Relaxed surfaces of AgSbGe2Te4 (R-3m)

Miller indices refer to the conventional cell with roughly a = 4.2 Å, c = 41.5 Å. A slab's termination, or an adsorbate's site, needn't be the most stable one. Unless it was free, the lattice is the bulk crystal's, which may come from another functional.

A (01-15) slab (8 Ag, 16 Ge, 8 Sb and 32 Te atoms), relaxed in r2SCAN with the first 26 atoms held:
64
Lattice="8.4995 0 0 2.1249 15.4664 0 0 0 27.9143" pbc="T T F"
Ge 4.25 9.984 11.513
Ge 8.5 9.984 11.513
Te 2.125 7.741 11.881
Te 6.375 7.741 11.881
Sb 4.25 5.544 12.268
Sb 8.5 5.544 12.268
Te 2.125 3.347 12.655
Te 6.375 3.347 12.655
Ge 4.25 1.104 13.023
Ge 8.5 1.104 13.023
Te 4.25 14.656 13.532
Te 8.5 14.656 13.532
Ag 2.125 12.547 13.957
Ag 6.375 12.547 13.957
Te 4.25 10.438 14.382
Te 8.5 10.438 14.382
Ge 2.125 8.524 14.892
Ge 6.375 8.524 14.892
Te 4.25 6.281 15.259
Te 8.5 6.281 15.259
Sb 2.125 4.084 15.646
Sb 6.375 4.084 15.646
Te 4.25 1.887 16.034
Te 8.5 1.887 16.034
Ge 4.25 15.111 16.401
Ge 8.5 15.111 16.401
Te 8.501 13.064 7.143
Te 4.25 13.105 7.398
Ge 2.153 11.467 8.202
Ge 6.344 11.462 8.203
Te 4.25 9.178 8.397
Te 8.498 9.186 8.409
Sb 2.111 7.316 9.022
Sb 6.385 7.324 9.022
Ag 7.035 13.977 9.295
Ag 9.955 13.98 9.302
Te 4.24 4.886 9.388
Te 8.507 4.888 9.384
Ag 4.245 14.758 9.548
Ge 2.131 2.949 9.9
Ge 6.367 2.993 9.893
Te 4.282 0.936 10.295
Te 8.467 0.94 10.296
Te 2.113 11.822 11.063
Te 6.384 11.825 11.063
Te 2.115 13.27 16.851
Te 6.387 13.272 16.852
Te 2.092 8.692 17.62
Te 6.407 8.688 17.618
Ge 8.507 6.635 18.021
Ge 4.244 6.678 18.014
Ag 4.254 10.337 18.366
Te 2.134 4.742 18.526
Te 6.367 4.739 18.53
Ag 7.044 11.114 18.612
Ag 9.964 11.118 18.62
Sb 4.264 2.312 18.892
Sb 8.49 2.304 18.892
Te 2.124 0.449 19.518
Te 6.376 0.442 19.505
Ge 2.156 13.632 19.711
Ge 6.346 13.628 19.712
Te 4.25 11.99 20.516
Te 8.498 12.03 20.771

A (01-15) slab (4 Ag, 8 Ge, 4 Sb and 16 Te atoms), relaxed in r2SCAN with the first 12 atoms held:
32
Lattice="4.2498 0 0 2.1249 15.4664 0 0 0 27.5469" pbc="T T F"
Te 4.25 12.975 11.353
Ge 2.125 10.732 11.72
Te 4.25 8.817 12.23
Ag 2.125 6.709 12.655
Te 4.25 4.6 13.08
Ge 2.125 2.685 13.59
Te 4.25 0.442 13.957
Sb 4.25 13.712 14.344
Te 2.125 11.515 14.732
Ge 4.25 9.272 15.099
Te 2.125 7.358 15.608
Ag 4.25 5.249 16.034
Te 4.24 3.617 7.187
Sb 2.114 1.683 7.591
Te 2.115 14.441 8.001
Ge 4.246 12.413 8.635
Te 2.128 10.306 8.982
Ag 4.245 8.299 9.324
Te 2.113 6.214 9.73
Ge 4.237 4.373 10.027
Te 2.129 1.981 10.456
Sb 2.127 15.207 10.741
Te 2.122 3.027 16.343
Ge 4.247 1.119 16.798
Te 4.247 14.379 17.366
Sb 2.123 11.884 17.628
Te 4.248 9.933 18.208
Ge 2.13 7.664 18.345
Te 4.255 5.823 18.888
Ag 2.128 3.862 19.099
Te 4.244 1.664 19.697
Ge 4.245 15.328 19.957

A (01-18) slab (4 Ag, 8 Ge, 4 Sb and 16 Te atoms), relaxed in r2SCAN with the first 16 atoms held:
32
Lattice="4.2498 0 0 0 17.26 0 0 0 23.7405" pbc="T T F"
Ge 2.125 6.739 10.227
Te 0 9.01 10.306
Te 0 0.459 10.361
Ag 2.125 2.611 10.357
Te 0 4.762 10.352
Sb 2.125 11.241 10.357
Te 0 13.471 10.407
Ge 2.125 15.742 10.486
Ge 0 4.646 13.255
Te 2.125 6.918 13.334
Ag 0 0.518 13.384
Te 2.125 2.669 13.38
Sb 0 9.148 13.384
Te 2.125 11.378 13.434
Te 2.125 15.627 13.388
Ge 0 13.65 13.513
Te 2.125 15.632 7.327
Te 2.125 2.633 7.44
Ag 0 4.818 7.426
Te 2.125 6.839 7.447
Te 2.125 11.09 7.418
Ge 0 8.993 7.544
Sb 0 13.636 7.518
Ge 0 0.775 7.594
Ge 2.125 2.354 16.147
Sb 2.125 6.753 16.223
Ge 2.125 11.396 16.196
Te 0 0.496 16.301
Te 0 9.299 16.322
Te 0 13.549 16.293
Ag 2.125 15.571 16.315
Te 0 4.756 16.413

A (0 1 -1 11) slab (8 Ag, 16 Ge, 8 Sb and 32 Te atoms), relaxed in r2SCAN with the first 22 atoms held:
64
Lattice="4.2498 0 0 0 39.1763 0 0 0 25.0707" pbc="T T F"
Te 0 3.795 10.807
Te 2.125 23.383 10.807
Sb 2.125 5.991 11.202
Sb 0 25.579 11.202
Te 0 8.186 11.596
Te 2.125 27.775 11.596
Ge 2.125 10.418 12.025
Ge 0 30.007 12.025
Te 0 12.391 12.207
Te 2.125 31.979 12.207
Ag 2.125 14.517 12.535
Ag 0 34.105 12.535
Te 0 16.643 12.864
Te 2.125 36.231 12.864
Ge 2.125 18.616 13.046
Ge 0 38.204 13.046
Te 2.125 1.26 13.475
Te 0 20.848 13.475
Sb 0 3.455 13.869
Sb 2.125 23.043 13.869
Te 2.125 5.651 14.264
Te 0 25.239 14.264
Te 2.125 2.354 7.174
Te 0 21.718 7.548
Ag 0 0.91 8.045
Ge 2.125 23.537 8.024
Ge 0 4.421 8.111
Te 2.125 6.373 8.266
Te 0 25.997 8.308
Sb 0 8.869 8.834
Sb 2.125 28.233 8.772
Te 2.125 10.851 8.936
Te 0 30.381 8.9
Ge 0 13.098 9.55
Ge 2.125 32.405 9.491
Te 2.125 14.936 9.689
Te 0 34.418 9.674
Ag 2.125 36.31 9.791
Ge 2.125 1.371 9.905
Ag 0 17.096 9.952
Te 0 38.356 10.115
Te 2.125 19.096 10.159
Ge 0 21.036 10.159
Ge 2.125 27.587 14.912
Te 0 29.526 14.912
Te 2.125 10.266 14.956
Ag 2.125 31.526 15.118
Ge 0 8.075 15.165
Ag 0 12.312 15.279
Te 2.125 14.204 15.396
Te 0 33.686 15.381
Ge 2.125 35.524 15.521
Ge 0 16.217 15.58
Te 0 37.771 16.134
Sb 2.125 0.577 16.237
Te 2.125 18.241 16.171
Sb 0 20.389 16.299
Te 0 3.073 16.805
Te 2.125 22.625 16.763
Ge 2.125 5.025 16.959
Ag 2.125 8.536 17.025
Ge 0 25.086 17.046
Te 2.125 26.905 17.523
Te 0 7.092 17.896

A (0001) slab (2 Ag, 4 Ge, 2 Sb and 8 Te atoms), relaxed in r2SCAN:
16
Lattice="4.2498 0 0 0 7.3608 0 0 0 28.5981" pbc="T T F"
Sb 0 0.218 7.694
Te 2.125 1.628 9.067
Te 0 5.189 9.066
Ge 2.125 6.218 10.778
Ge 0 2.505 11.174
Te 2.125 3.937 12.482
Te 0 0.217 12.568
Ag 2.125 1.227 14.299
Ag 0 4.907 14.299
Te 0 2.236 16.03
Te 2.125 5.877 16.116
Ge 0 7.309 17.424
Ge 2.125 3.596 17.821
Te 2.125 0.825 19.531
Te 0 4.625 19.533
Sb 0 2.236 20.904
